Relaxed crystal structures

Hf2Se (P63/mmc), relaxed in r2SCAN:
{"group": "P6_3/mmc", "cell": {"a": 3.444, "c": 12.197}, "sites": [["Hf", "4f", "1/3", "2/3", 0.094], ["Se", "2b", 0, 0, 0.25]]}

Lu2Se (P63/mmc), relaxed in r2SCAN:
{"group": "P6_3/mmc", "cell": {"a": 3.69, "c": 13.02}, "sites": [["Lu", "4f", "1/3", "2/3", 0.1029], ["Se", "2b", 0, 0, 0.25]]}

Zr2Se (P63/mmc), relaxed in r2SCAN:
{"group": "P6_3/mmc", "cell": {"a": 3.511, "c": 12.332}, "sites": [["Zr", "4f", "1/3", "2/3", 0.0963], ["Se", "2b", 0, 0, 0.25]]}

Hf2Te (P63/mmc), relaxed in r2SCAN:
{"group": "P6_3/mmc", "cell": {"a": 3.559, "c": 12.852}, "sites": [["Hf", "4f", "1/3", "2/3", 0.0878], ["Te", "2b", 0, 0, 0.25]]}

Lu2Se (P63/mmc), no spin, relaxed in r2SCAN:
{"group": "P6_3/mmc", "cell": {"a": 3.698, "c": 13.017}, "sites": [["Lu", "4f", "1/3", "2/3", 0.1039], ["Se", "2b", 0, 0, 0.25]]}

Zr2Te (P63/mmc), relaxed in r2SCAN:
{"group": "P6_3/mmc", "cell": {"a": 3.617, "c": 13.011}, "sites": [["Zr", "4f", "1/3", "2/3", 0.0898], ["Te", "2b", 0, 0, 0.25]]}
